Relaxed point defects in La3BiO2 (I4/mmm)

Each is one defect in a periodic cell, named by the atoms that it adds and removes. Nearby atoms may have rearranged, and its site needn't be the most stable one. Unless it was free, the lattice is the bulk crystal's, which may come from another functional.

One La vacancy (Bi8La23O16), relaxed in r2SCAN:
47
Lattice="-9.6692 0 0 4.8346 4.8346 12.2971 0 19.3384 24.5943" pbc="T T T"
O -7.064 2.417 3.78
O -2.605 2.417 3.78
La -2.366 2.417 6.134
La 2.366 2.417 6.134
Bi -4.835 4.793 6.226
Bi 0 4.9 6.239
La -2.418 4.834 9.223
La 2.418 4.834 9.223
La -4.835 7.252 9.231
La 0 7.252 9.223
O -4.835 4.837 9.881
O 0 4.82 9.881
Bi -7.317 7.252 12.206
Bi -2.352 7.252 12.206
La -4.835 4.886 12.311
La -4.835 9.617 12.311
O 0 9.704 14.722
O -4.835 9.857 14.665
La 0 7.252 15.21
La -2.563 9.524 15.371
La 2.563 9.524 15.371
La 0 12.087 15.371
La -4.835 12.087 15.533
O -7.287 12.087 16.021
O -2.383 12.087 16.021
La -2.334 12.087 18.43
La 2.334 12.087 18.43
Bi -4.835 14.438 18.537
Bi 0 14.545 18.524
O -2.403 12.087 20.862
O 2.403 12.087 20.862
La -2.416 14.505 21.52
La 2.416 14.505 21.52
La 0 16.921 21.52
O -4.835 14.518 22.178
O 0 14.502 22.178
Bi -7.293 16.921 24.516
Bi -2.376 16.921 24.516
La -4.835 14.587 24.61
La -4.835 19.255 24.61
O 0 19.15 26.963
O -4.835 19.304 27.019
La -2.272 19.484 27.669
La 2.272 19.484 27.669
O -2.415 21.756 33.159
O 2.415 21.756 33.159
La 0 21.756 33.809
